Relaxed structures from a DFT study of gaseous GeI2; name: diiodogermylene

They can include metastable forms and fragments. An ion may have rearranged or come apart. Learned potentials proposed many of the starting structures.

The neutral form of GeI2 (1 Ge and 2 I atoms, singlet), relaxed in ωB97X-D3(BJ):
3
pbc="F F F"
Ge 0.445 0.904 0.37
I -1.846 -0.049 0.781
I 1.401 -0.855 -1.152

The cation of GeI2 (1 Ge and 2 I atoms, charge +1, doublet), relaxed in ωB97X-D3(BJ):
3
pbc="F F F"
Ge -0.231 0.269 -0.701
I -1.805 0.234 1.125
I 2.036 -0.503 -0.424

The anion of GeI2 (1 Ge and 2 I atoms, charge -1, doublet), relaxed in ωB97X-D3(BJ):
3
pbc="F F F"
Ge 0.474 0.968 0.395
I -1.925 -0.076 0.825
I 1.451 -0.892 -1.22
